Relaxed structures from a DFT study of a Si dangling bond (backed by two N and one O) near the interface of SiO2 on Si3N4

They can include metastable forms and reference structures, such as a clean host or a free molecule. Learned potentials proposed many of the starting structures, and made any amorphous part.

A periodic cell (H10N81O75Si97, charge +1), relaxed in r2SCAN:
263
Lattice="11.3 0 0 0 11.3 0 0.0291 0.0511 25.4063" pbc="T T T"
O 6.287 10.229 0.111
Si 6.808 8.689 0.185
N 1.761 6.563 0.324
Si 3.164 9.804 0.282
O 9.008 5.91 0.359
N 10.671 7.964 0.426
O 10.206 10.705 0.433
O 4.916 6.003 0.746
N 4.135 8.439 0.799
N 1.61 9.365 0.856
Si 6.051 4.895 1.041
Si 1.135 2.081 1.094
O 11.117 3.106 1.063
N 3.736 11.22 1.06
Si 5.469 10.986 1.246
Si 3.435 3.897 1.284
N 8.28 3.227 1.365
Si 9.997 6.678 1.372
N 6.213 1.131 1.582
O 2.555 2.583 1.67
N 5.042 3.592 1.685
N 6.6 8.067 1.797
Si 9.793 2.733 1.864
Si 1.539 6.231 1.949
Si 10.546 11.216 1.947
Si 7.685 1.726 2.033
N 11.218 5.611 1.998
N 9.263 1.076 2.178
N 0.599 0.988 2.279
N 2.694 5.024 2.318
N 6.999 5.414 2.399
Si 4.997 8.489 2.352
Si 1.274 9.267 2.568
Si 5.44 2.246 2.708
N 5.179 10.131 2.769
Si 7.868 4.063 2.89
Si 7.364 7.03 2.907
N 9.13 7.16 2.863
H 10.245 9.114 2.929
N 10.949 9.844 2.878
Si 3.727 11.085 2.856
N 1.484 7.62 3.085
N 6.969 2.659 3.421
Si 11.067 4.717 3.448
N 9.581 3.776 3.486
H 3.656 6.929 3.469
N 2.359 10.26 3.488
N 4.264 1.32 3.607
N 4.426 7.543 3.688
N 0.906 3.481 3.772
Si 2.423 4.289 3.84
Si 0.725 1.749 3.933
H 9.715 1.395 3.977
Si 9.67 6.731 4.466
N 10.496 1.381 4.618
N 11.182 6.031 4.629
N 6.861 7.327 4.574
N 2.451 5.709 4.729
Si 1.382 6.968 4.734
N 8.473 5.401 4.932
N 1.968 1.161 4.967
N 3.452 3.544 4.984
Si 3.54 1.881 5.122
Si 1.923 10.717 5.116
H 7.404 2.42 5.186
Si 5.268 7.204 5.156
Si 9.109 3.887 5.419
N 0.372 10.351 5.687
Si 10.331 0.241 5.828
N 8.092 2.634 5.919
Si 7.811 6.683 5.865
N 9.268 7.65 5.853
Si 3.327 4.998 5.966
N 4.898 5.647 6.006
N 1.876 7.7 6.239
N 3.131 10.115 6.202
N 8.963 10.593 6.259
H 10.809 5.044 6.372
H 5.604 10.657 6.371
N 10.177 4.296 6.636
N 5.111 8.245 6.562
N 4.22 1.511 6.669
Si 3.397 8.505 6.813
Si 9.317 8.987 6.893
Si 4.338 11.102 6.943
N 10.765 0.767 7.356
N 2.301 5.144 7.37
Si 5.82 5.207 7.417
N 7.056 6.456 7.358
Si 0.397 10.557 7.405
Si 7.511 2.422 7.533
N 6.107 3.486 7.621
N 7.745 9.085 7.748
Si 1.858 6.769 7.761
Si 6.384 8.06 7.848
Si 8.03 10.824 7.754
N 6.847 0.806 7.901
N 10.786 9.199 7.944
N 1.681 0.145 8.138
Si 4.712 2.509 8.086
N 0.626 3.101 8.222
Si 10.295 3.738 8.229
N 3.211 7.653 8.33
Si 0.585 1.435 8.417
N 8.977 2.648 8.469
Si 1.988 4.018 8.623
N 4.263 10.793 8.669
N 4.936 5.488 8.834
N 3.302 3.047 8.874
N 0.616 6.901 8.957
Si 5.707 0.318 9.227
N 8.927 11.103 9.189
Si 0.259 8.55 9.319
Si 4.34 6.963 9.445
Si 2.641 10.911 9.435
N 5.677 8.075 9.459
Si 9.451 1.406 9.58
N 10.256 4.799 9.57
H 5.304 4.926 9.595
N 5.139 1.811 9.694
N 1.717 9.5 9.868
N 11.136 1.234 9.971
H 9.387 4.801 10.086
N 1.73 4.767 10.162
Si 0.272 5.683 10.214
N 6.511 10.591 10.28
Si 3.609 2.251 10.418
N 2.459 0.942 10.659
Si 8.094 11.128 10.679
Si 5.908 9.085 10.84
N 10.923 8.642 10.904
N 8.477 1.533 10.967
N 3.889 6.445 11.029
H 8.819 7.001 11.05
Si 0.683 0.823 11.384
Si 2.952 4.972 11.352
Si 1.198 9.171 11.475
N 3.703 3.432 11.708
N 11.188 6.202 11.842
Si 9.992 7.495 11.785
O 7.079 8.7 11.931
N 4.495 9.135 11.891
N 8.738 10.717 12.237
Si 3.79 7.599 12.314
N 0.976 10.64 12.278
N 2.061 7.967 12.396
Si 9.111 1.136 12.491
N 10.814 1.564 12.594
O 2.255 5.367 12.777
O 5.631 4.708 12.94
Si 1.176 6.568 12.941
Si 7.463 9.903 13.008
N 6.115 11.033 13.016
Si 4.554 3.504 13.264
N 9.638 8.117 13.34
Si 4.634 10.217 13.298
H 10.22 8.924 13.547
O 3.288 11.105 13.504
O 5.432 2.207 13.589
O 8.068 1.606 13.667
N 4.672 7.02 13.752
Si 1.73 10.72 13.806
Si 6.028 5.93 13.928
O 7.477 6.719 13.909
Si 6.534 1.111 13.952
Si 0.144 1.866 14.135
O 1.227 3.056 14.178
O 0.859 6.844 14.518
Si 8.43 7.911 14.541
O 0.941 0.539 14.626
O 3.627 3.713 14.623
O 1.549 9.391 14.674
N 7.585 9.413 14.656
N 4.86 9.521 14.881
O 10.283 2.178 15.192
Si 4.53 7.895 15.242
O 6.202 5.133 15.342
Si 2.264 3.272 15.422
O 6.41 0.5 15.464
Si 1.548 7.989 15.464
Si 6.291 10.162 15.633
O 3.067 7.597 15.843
O 9.122 7.752 15.989
O 2.425 1.858 16.256
O 5.659 7.391 16.322
O 1.539 4.354 16.446
Si 6.337 5.955 16.727
Si 10.244 1.985 16.791
O 10.507 5.773 16.833
O 0.817 8.219 16.878
O 8.736 1.57 17.122
O 6.127 9.943 17.242
O 0.069 0.932 17.256
Si 9.308 6.768 17.258
Si 1.677 0.88 17.375
Si 0.226 4.652 17.4
O 7.829 6.078 17.355
O 1.966 10.558 17.48
O 10.607 3.344 17.553
O 5.45 5.145 17.768
Si 1.211 9.238 18.093
O 4.639 2.801 18.406
Si 7.95 1.795 18.506
O 7.245 3.253 18.566
Si 5.809 10.772 18.606
O 6.821 0.697 18.672
O 2.226 1.561 18.746
Si 5.772 3.911 18.745
O 9.678 7.483 18.684
O 11.091 9.686 18.742
O 4.357 0.167 18.768
O 0.614 5.101 18.892
Si 3.79 1.64 19.154
O 2.087 8.386 19.189
Si 9.971 8.838 19.552
O 9.033 1.509 19.665
O 8.547 9.569 19.749
O 6.014 9.842 19.925
O 5.718 4.6 20.202
O 3.812 6.543 20.218
Si 0.713 4.978 20.497
Si 2.488 7.462 20.476
O 3.871 2.091 20.708
O 1.801 3.808 20.756
Si 7.358 9.847 20.83
O 1.288 6.446 20.943
Si 4.813 5.595 21.094
O 10.57 8.775 21.081
Si 8.941 1.013 21.199
O 10.614 4.558 21.268
Si 3.095 3.237 21.538
O 7.657 11.329 21.468
O 10.234 0.116 21.567
O 2.87 8.461 21.712
O 8.899 2.427 21.994
O 3.961 4.537 21.993
O 5.767 6.527 21.988
O 7.255 8.722 21.996
Si 10.833 10.024 22.114
O 1.121 10.315 22.313
Si 9.978 3.564 22.427
O 2.6 2.489 22.866
Si 6.774 7.427 22.86
Si 2.166 9.245 22.922
O 11.205 2.686 22.994
O 8.056 6.535 23.309
O 10.166 9.615 23.533
Si 1.314 2.976 23.678
O 9.267 4.34 23.662
O 1.347 4.663 23.754
O 1.227 8.21 23.763
O 3.598 6.605 23.961
O 3.183 9.872 24.041
Si 8.31 5.382 24.427
N 6.029 7.854 24.355
Si 2.459 5.565 24.54
O 1.368 1.939 24.937
O 6.887 4.812 25.023
Si 4.62 7.244 25.085
Si 9.879 9.354 25.087
O 3.28 4.3 25.151
O 8.375 8.869 25.24
Si 1.022 8.076 25.352

A periodic cell (H10N81O75Si97, net moment 1 μB), relaxed in r2SCAN:
263
Lattice="11.3 0 0 0 11.3 0 0.0291 0.0511 25.4063" pbc="T T T"
Si 9.709 2.814 0.1
O 6.326 10.116 0.091
Si 6.887 8.598 0.219
N 1.783 6.478 0.301
Si 3.244 9.748 0.266
O 9.014 5.925 0.394
N 10.724 7.913 0.422
O 10.347 10.68 0.363
O 11.214 3.192 0.599
O 4.975 5.928 0.782
N 4.212 8.375 0.775
N 1.692 9.297 0.817
Si 1.078 2.041 1.014
N 3.812 11.16 1.036
Si 6.066 4.803 1.14
Si 5.557 10.944 1.222
N 8.524 2.95 1.266
Si 3.435 3.796 1.328
Si 10.029 6.685 1.439
N 6.285 1.102 1.481
O 2.488 2.522 1.67
N 5.048 3.525 1.739
N 6.646 7.938 1.803
Si 1.545 6.16 1.938
Si 7.865 1.452 2.05
N 11.215 5.562 1.994
Si 10.427 11.13 1.97
N 0.408 1.053 2.196
N 2.71 4.972 2.309
Si 5.065 8.443 2.348
N 8.914 0.286 2.42
N 7.158 5.245 2.395
Si 1.338 9.224 2.527
Si 5.574 2.154 2.66
Si 8.105 3.838 2.735
N 5.252 10.085 2.745
N 11.053 9.78 2.831
Si 3.802 11.05 2.838
Si 7.41 6.904 2.946
N 9.154 7.124 2.911
N 1.531 7.57 3.041
H 10.343 9.11 3.099
N 7.126 2.542 3.309
N 2.406 10.244 3.448
Si 10.989 4.678 3.453
H 3.572 7.03 3.464
N 4.343 1.287 3.596
N 0.879 3.494 3.74
N 9.513 3.904 3.697
N 4.425 7.526 3.666
H 9.678 1.26 3.817
Si 0.628 1.778 3.835
Si 2.39 4.282 3.84
N 10.416 1.399 4.525
N 11.183 6.052 4.635
Si 9.663 6.739 4.558
N 6.829 7.35 4.568
N 2.443 5.71 4.717
Si 1.365 6.96 4.703
N 1.941 1.188 4.844
N 3.44 3.551 4.971
Si 1.889 10.758 5.046
Si 3.526 1.885 5.061
N 8.477 5.557 5.146
Si 5.244 7.223 5.146
H 7.399 2.454 5.174
Si 9.047 3.99 5.41
N 0.341 10.418 5.659
Si 10.287 0.332 5.786
N 8.03 2.729 5.935
Si 3.315 5.007 5.95
Si 7.789 6.839 5.928
N 9.254 7.802 5.854
N 4.872 5.684 6.021
N 1.862 7.73 6.198
N 3.079 10.173 6.189
H 10.916 4.915 6.31
N 8.927 10.699 6.28
H 5.56 10.705 6.389
N 5.071 8.298 6.541
N 10.225 4.228 6.592
N 4.166 1.558 6.658
Si 3.359 8.556 6.777
Si 9.293 9.103 6.9
Si 4.285 11.155 6.937
N 10.757 0.859 7.314
N 2.277 5.186 7.359
Si 5.791 5.285 7.435
N 7.002 6.569 7.406
Si 0.38 10.645 7.361
Si 7.464 2.503 7.529
N 6.059 3.559 7.654
Si 1.832 6.816 7.725
Si 7.984 10.916 7.746
N 7.696 9.181 7.756
N 6.796 0.883 7.911
Si 6.329 8.156 7.851
N 10.769 9.303 7.948
N 1.647 0.211 8.146
Si 4.671 2.561 8.075
Si 10.267 3.79 8.204
N 0.601 3.159 8.275
N 3.17 7.714 8.311
Si 0.546 1.496 8.414
N 8.93 2.723 8.484
Si 1.962 4.078 8.622
N 4.225 10.851 8.671
N 3.271 3.105 8.883
N 4.894 5.56 8.85
N 0.592 6.97 8.936
Si 5.665 0.381 9.225
N 8.878 11.188 9.192
Si 0.245 8.622 9.297
Si 4.291 7.036 9.438
Si 2.61 10.971 9.432
N 10.225 4.868 9.544
N 5.614 8.165 9.467
Si 9.406 1.487 9.586
H 5.26 4.996 9.609
N 5.096 1.867 9.703
N 1.704 9.555 9.877
N 11.091 1.283 9.976
H 9.345 4.899 10.037
N 1.705 4.842 10.159
Si 0.242 5.75 10.184
N 6.464 10.668 10.305
Si 3.57 2.306 10.415
N 2.422 0.998 10.673
Si 8.051 11.203 10.678
Si 5.865 9.157 10.846
N 10.9 8.703 10.889
N 8.438 1.606 10.984
N 3.854 6.511 11.036
H 8.788 7.068 11.031
Si 2.919 5.033 11.348
Si 0.651 0.877 11.378
Si 1.169 9.227 11.469
N 3.659 3.484 11.72
N 11.156 6.261 11.824
Si 9.968 7.555 11.758
O 7.04 8.762 11.938
N 4.465 9.191 11.923
N 8.7 10.781 12.241
Si 3.755 7.655 12.321
N 0.94 10.691 12.284
N 2.025 8.025 12.413
Si 9.072 1.198 12.497
N 10.779 1.616 12.61
O 2.22 5.42 12.779
Si 1.137 6.618 12.928
O 5.587 4.748 12.951
Si 7.435 9.96 13.01
N 6.082 11.082 13.051
Si 4.502 3.548 13.273
N 9.616 8.171 13.321
Si 4.609 10.257 13.329
H 10.18 8.994 13.515
O 3.256 11.13 13.545
O 5.381 2.256 13.636
O 8.025 1.667 13.678
N 4.649 7.069 13.764
Si 1.69 10.755 13.807
Si 6.002 5.978 13.92
O 7.453 6.765 13.895
Si 6.498 1.165 13.976
Si 0.094 1.893 14.156
O 1.133 3.12 14.264
O 0.82 6.873 14.514
Si 8.416 7.951 14.521
O 0.927 0.587 14.636
O 3.566 3.759 14.637
O 1.481 9.435 14.69
N 7.578 9.455 14.661
N 4.853 9.563 14.922
O 10.215 2.116 15.223
O 6.198 5.181 15.334
Si 4.508 7.935 15.256
O 6.4 0.544 15.494
Si 2.226 3.301 15.462
Si 1.509 8.019 15.452
Si 6.298 10.202 15.65
O 3.033 7.645 15.834
O 9.118 7.752 15.966
O 2.43 1.87 16.261
O 5.612 7.413 16.357
O 1.518 4.347 16.548
Si 6.317 5.984 16.727
Si 10.227 1.94 16.819
O 10.486 5.774 16.869
O 0.794 8.222 16.882
O 8.76 1.453 17.227
O 0.095 0.938 17.284
Si 9.292 6.792 17.252
O 6.196 9.968 17.269
Si 1.701 0.872 17.37
O 7.805 6.12 17.368
O 10.534 3.33 17.55
Si 0.169 4.633 17.456
O 1.985 10.547 17.473
O 5.451 5.124 17.75
Si 1.222 9.231 18.091
O 4.685 2.752 18.343
O 7.273 3.239 18.543
Si 7.965 1.774 18.584
O 2.268 1.534 18.742
Si 5.79 3.882 18.708
O 9.671 7.516 18.672
O 11.113 9.706 18.745
Si 5.854 10.741 18.658
O 4.388 0.119 18.785
O 6.832 0.691 18.806
O 0.472 5.037 18.987
Si 3.836 1.609 19.124
O 2.083 8.352 19.182
Si 9.998 8.851 19.553
O 9.013 1.565 19.794
O 8.585 9.597 19.777
O 6.056 9.796 19.973
O 5.723 4.558 20.17
O 3.828 6.517 20.196
Si 2.506 7.437 20.473
Si 0.71 4.946 20.576
O 3.932 2.105 20.658
O 1.791 3.761 20.775
Si 7.403 9.792 20.884
O 1.314 6.412 20.959
Si 4.833 5.567 21.067
O 10.615 8.753 21.067
Si 8.958 0.971 21.294
Si 3.127 3.208 21.514
O 10.635 4.545 21.46
O 10.27 0.086 21.601
O 7.687 11.269 21.559
O 2.904 8.433 21.694
O 3.974 4.517 21.963
O 5.814 6.478 21.95
O 7.358 8.605 22.001
Si 10.876 9.979 22.136
O 8.947 2.378 22.152
O 1.162 10.274 22.318
Si 10.081 3.459 22.549
O 2.692 2.395 22.816
Si 6.848 7.308 22.863
Si 2.214 9.203 22.93
O 11.307 2.588 23.075
O 8.099 6.278 23.243
O 10.189 9.526 23.516
Si 1.467 2.864 23.724
O 1.465 4.559 23.718
O 1.281 8.151 23.748
O 9.394 4.096 24.047
O 3.683 6.513 23.979
O 3.259 9.818 24.014
N 6.15 7.708 24.373
Si 8.288 5.337 24.546
Si 2.532 5.483 24.562
O 1.551 1.753 24.906
O 6.916 4.683 25.094
Si 4.701 7.159 25.11
Si 9.944 9.326 25.103
O 3.332 4.208 25.179
O 8.444 8.804 25.236
Si 1.076 8.013 25.345

A periodic cell (H10N81O75Si97, charge -2, net moment 1 μB), relaxed in r2SCAN:
263
Lattice="11.3 0 0 0 11.3 0 0.0291 0.0511 25.4063" pbc="T T T"
O 6.332 10.122 0.121
Si 9.672 2.428 0.198
Si 6.874 8.599 0.233
N 1.799 6.486 0.319
Si 3.238 9.741 0.289
O 9.03 5.901 0.361
N 10.724 7.886 0.424
O 10.349 10.617 0.417
O 11.115 3.133 0.775
O 5.006 5.915 0.76
N 4.194 8.364 0.807
N 1.684 9.293 0.832
Si 1.036 2.059 1.032
N 3.815 11.152 1.049
Si 6.11 4.783 1.09
N 8.493 2.924 1.333
Si 3.445 3.781 1.311
Si 5.559 10.939 1.254
Si 10.029 6.636 1.417
N 6.289 1.083 1.531
O 2.491 2.51 1.638
N 5.067 3.51 1.702
N 6.64 7.931 1.815
Si 1.558 6.148 1.949
N 11.235 5.552 2
Si 10.437 11.105 2.01
Si 7.861 1.446 2.11
N 0.458 0.993 2.222
N 2.729 4.957 2.309
N 7.16 5.23 2.389
Si 5.061 8.433 2.367
N 8.928 0.281 2.468
Si 1.339 9.21 2.546
Si 5.572 2.16 2.675
Si 8.1 3.816 2.758
N 5.242 10.074 2.768
Si 3.794 11.047 2.848
Si 7.414 6.88 2.939
N 9.16 7.091 2.901
N 11.053 9.747 2.872
N 1.55 7.558 3.051
H 10.345 9.058 3.09
N 7.099 2.539 3.378
Si 11.001 4.645 3.44
H 3.589 7 3.49
N 2.408 10.232 3.46
N 4.332 1.286 3.593
N 0.901 3.471 3.742
N 9.524 3.889 3.715
N 4.433 7.513 3.687
Si 0.654 1.751 3.841
Si 2.407 4.267 3.839
H 9.702 1.251 3.854
Si 9.677 6.713 4.547
N 10.448 1.389 4.553
N 11.197 6.03 4.633
N 6.847 7.335 4.568
N 2.458 5.696 4.717
Si 1.376 6.943 4.707
N 1.961 1.175 4.866
N 3.459 3.542 4.974
Si 3.541 1.877 5.066
Si 1.909 10.747 5.061
H 7.442 2.439 5.191
N 8.49 5.539 5.159
Si 5.267 7.211 5.156
Si 9.078 3.977 5.425
N 0.367 10.409 5.679
Si 10.324 0.328 5.819
N 9.277 7.789 5.844
Si 7.811 6.831 5.929
N 8.084 2.703 5.952
Si 3.333 4.997 5.95
N 4.89 5.675 6.027
N 1.882 7.716 6.199
N 3.115 10.156 6.177
H 10.94 4.913 6.332
H 5.61 10.715 6.268
N 8.968 10.681 6.296
N 5.099 8.292 6.547
N 4.212 1.544 6.642
N 10.251 4.224 6.61
Si 3.383 8.546 6.778
Si 9.331 9.082 6.902
Si 4.354 11.132 6.885
N 10.785 0.836 7.357
N 2.296 5.172 7.357
Si 5.823 5.271 7.434
N 7.024 6.564 7.407
Si 0.409 10.629 7.381
Si 7.515 2.48 7.543
N 6.107 3.55 7.636
Si 1.851 6.8 7.724
N 7.732 9.164 7.767
Si 8.043 10.898 7.769
N 6.848 0.854 7.892
Si 6.356 8.149 7.858
N 10.801 9.276 7.95
Si 4.715 2.554 8.053
N 1.681 0.183 8.152
Si 10.307 3.751 8.213
N 0.644 3.126 8.263
N 3.194 7.693 8.303
Si 0.579 1.462 8.478
N 8.97 2.692 8.512
Si 1.994 4.052 8.617
N 4.301 10.798 8.6
N 4.928 5.546 8.849
N 3.325 3.108 8.869
N 0.612 6.955 8.933
Si 5.702 0.357 9.188
N 8.915 11.166 9.228
Si 0.287 8.613 9.306
Si 4.311 7.017 9.433
Si 2.685 10.937 9.41
N 10.248 4.851 9.539
N 5.629 8.148 9.471
Si 9.453 1.47 9.649
H 5.266 4.964 9.606
N 5.169 1.86 9.651
N 1.746 9.526 9.875
N 11.135 1.304 10.04
N 1.721 4.83 10.144
H 9.397 4.8 10.079
Si 0.258 5.737 10.174
N 6.467 10.651 10.302
Si 3.64 2.257 10.383
N 2.615 0.902 10.6
Si 8.047 11.19 10.691
Si 5.846 9.152 10.845
N 10.915 8.714 10.884
N 8.4 1.588 10.995
N 3.857 6.501 11.027
H 8.8 7.085 11.004
Si 2.926 5.012 11.333
Si 0.75 1.084 11.515
Si 1.171 9.285 11.471
N 3.687 3.474 11.686
Si 9.978 7.567 11.739
N 11.157 6.26 11.809
N 4.435 9.188 11.913
O 6.993 8.739 11.957
Si 3.734 7.647 12.304
N 0.931 10.737 12.286
N 8.634 10.773 12.271
N 2.018 8.037 12.416
Si 8.976 1.197 12.545
N 10.597 1.632 12.699
O 2.222 5.424 12.76
Si 1.136 6.624 12.911
O 5.598 4.717 12.958
Si 7.371 9.951 13.015
N 6.019 11.067 13.062
Si 4.475 3.541 13.256
N 9.601 8.175 13.305
Si 4.543 10.25 13.326
H 10.133 9.025 13.476
O 3.218 11.14 13.598
O 7.916 1.667 13.718
O 5.293 2.225 13.661
N 4.639 7.046 13.75
Si 1.633 10.799 13.816
Si 5.994 5.961 13.913
O 7.448 6.745 13.894
Si 6.41 1.142 14
Si 0.035 1.934 14.151
O 1.12 3.134 14.226
O 0.792 6.879 14.497
Si 8.401 7.949 14.504
O 3.544 3.79 14.619
O 0.847 0.609 14.667
N 7.53 9.434 14.664
O 1.433 9.46 14.695
N 4.803 9.534 14.913
Si 4.471 7.908 15.236
O 10.242 2.277 15.29
O 6.187 5.175 15.337
Si 2.196 3.315 15.42
Si 1.473 8.035 15.43
O 6.318 0.512 15.515
Si 6.239 10.168 15.646
O 2.993 7.628 15.806
O 9.106 7.758 15.952
O 2.402 1.896 16.251
O 5.565 7.398 16.355
O 1.496 4.372 16.499
Si 6.296 5.985 16.724
Si 10.236 2.014 16.862
O 10.444 5.761 16.852
O 0.78 8.229 16.879
O 8.742 1.543 17.192
Si 9.273 6.802 17.241
O 0.067 0.959 17.307
O 6.137 9.934 17.268
Si 1.675 0.897 17.358
Si 0.184 4.67 17.444
O 7.781 6.143 17.365
O 1.957 10.57 17.466
O 10.584 3.355 17.676
O 5.448 5.121 17.756
Si 1.203 9.248 18.081
O 4.678 2.771 18.366
Si 7.957 1.778 18.568
O 7.265 3.245 18.604
Si 5.822 10.753 18.634
O 6.814 0.694 18.727
O 2.252 1.556 18.732
Si 5.785 3.898 18.737
O 9.656 7.527 18.66
O 11.093 9.71 18.745
O 4.364 0.142 18.781
O 0.588 5.171 18.916
Si 3.814 1.631 19.132
O 2.083 8.392 19.178
Si 9.976 8.859 19.556
O 9.034 1.485 19.727
O 8.557 9.596 19.774
O 6.03 9.833 19.961
O 5.718 4.601 20.184
O 3.823 6.552 20.19
Si 0.732 4.995 20.514
Si 2.503 7.476 20.472
O 3.911 2.117 20.669
O 1.828 3.818 20.714
Si 7.375 9.841 20.874
O 1.317 6.456 20.962
Si 4.821 5.608 21.078
O 10.591 8.761 21.069
Si 8.965 0.995 21.268
O 10.639 4.57 21.287
Si 3.114 3.243 21.514
O 7.666 11.322 21.522
O 10.247 0.078 21.613
O 2.903 8.468 21.697
O 8.945 2.431 22.027
O 3.973 4.546 21.968
O 5.786 6.541 21.951
O 7.291 8.693 22.012
Si 10.852 9.978 22.155
O 1.141 10.271 22.335
Si 10.05 3.55 22.453
O 2.658 2.448 22.816
O 11.305 2.671 22.927
Si 6.801 7.39 22.877
Si 2.203 9.209 22.948
O 8.069 6.446 23.264
O 10.176 9.516 23.535
Si 1.395 2.907 23.693
O 9.366 4.339 23.708
O 1.438 4.599 23.729
O 1.28 8.149 23.761
O 3.669 6.528 23.984
O 3.249 9.821 24.033
N 6.091 7.772 24.376
Si 8.335 5.363 24.453
Si 2.525 5.492 24.568
O 1.464 1.816 24.889
O 6.957 4.705 25.044
Si 4.686 7.161 25.125
Si 9.934 9.296 25.124
O 3.336 4.22 25.168
O 8.43 8.784 25.247
Si 1.073 8.008 25.361
